Relaxed crystal structures

Mn3V2O8 (R-3m), relaxed in r2SCAN+U:
{"group": "R-3m", "cell": {"a": 6.156, "c": 14.088}, "sites": [["Mn", "9e", 0.5, 0, 0], ["V", "6c", 0, 0, 0.123], ["O", "6c", 0, 0, 0.251], ["O", "18h", 0.151, 0.849, 0.0827]]}
